Relaxed crystal structures

YBiSe3 (R3m), relaxed in HSE06+D3:
{"group": "R3m", "cell": {"a": 4.067, "c": 28.189}, "sites": [["Y", "3a", 0, 0, 0], ["Bi", "3a", 0, 0, 0.1987], ["Se", "3a", 0, 0, 0.3836], ["Se", "3a", 0, 0, 0.6038], ["Se", "3a", 0, 0, 0.8114]]}

YBiSe3 (Pnma), relaxed in HSE06+D3:
{"group": "Pnma", "cell": {"a": 10.343, "b": 4.056, "c": 13.133}, "sites": [["Y", "4c", 0.1683, 0.25, 0.0261], ["Bi", "4c", 0.0358, 0.25, 0.6559], ["Se", "4c", -0.0263, 0.25, 0.8788], ["Se", "4c", 0.1544, 0.25, 0.4605], ["Se", "4c", 0.3023, 0.25, 0.2156]]}

GeSiSe3 (C2/m), relaxed in HSE06+D3:
{"group": "C2/m", "cell": {"a": 11.771, "b": 3.607, "c": 11.186, "beta": 90.97}, "sites": [["Ge", "4i", 0.0999, 0, 0.1199], ["Si", "4i", 0.3932, 0, 0.3001], ["Se", "4i", 0.1479, 0, 0.5796], ["Se", "4i", 0.3143, 0, 0.1175], ["Se", "4i", 0.4126, 0, 0.716]]}

GeSiSe3 (P21/c), relaxed in HSE06+D3:
{"group": "P2_1/c", "cell": {"a": 6.672, "b": 11.181, "c": 6.838, "beta": 97.6}, "sites": [["Ge", "4e", 0.1277, 0.0387, 0.7844], ["Si", "4e", 0.3253, 0.7726, 0.1675], ["Se", "4e", 0.5474, 0.7604, 0.45], ["Se", "4e", 0.2407, -0.0294, 0.1582], ["Se", "4e", 0.0413, 0.6646, 0.1373]]}

YSbSe3 (P21/m), relaxed in HSE06+D3:
{"group": "P2_1/m", "cell": {"a": 7.183, "b": 3.992, "c": 9.312, "beta": 90.68}, "sites": [["Y", "2e", 0.0746, 0.25, 0.1915], ["Sb", "2e", 0.4132, 0.25, 0.7997], ["Se", "2e", 0.1041, 0.25, 0.6475], ["Se", "2e", 0.4255, 0.25, 0.3472], ["Se", "2e", 0.773, 0.25, 0.9912]]}

YSbSe3 (Pnma), relaxed in HSE06+D3:
{"group": "Pnma", "cell": {"a": 10.363, "b": 3.985, "c": 13.065}, "sites": [["Y", "4c", 0.1653, 0.25, 0.0258], ["Sb", "4c", 0.043, 0.25, 0.6523], ["Se", "4c", 0.9752, 0.25, 0.8757], ["Se", "4c", 0.1521, 0.25, 0.4641], ["Se", "4c", 0.305, 0.25, 0.2151]]}
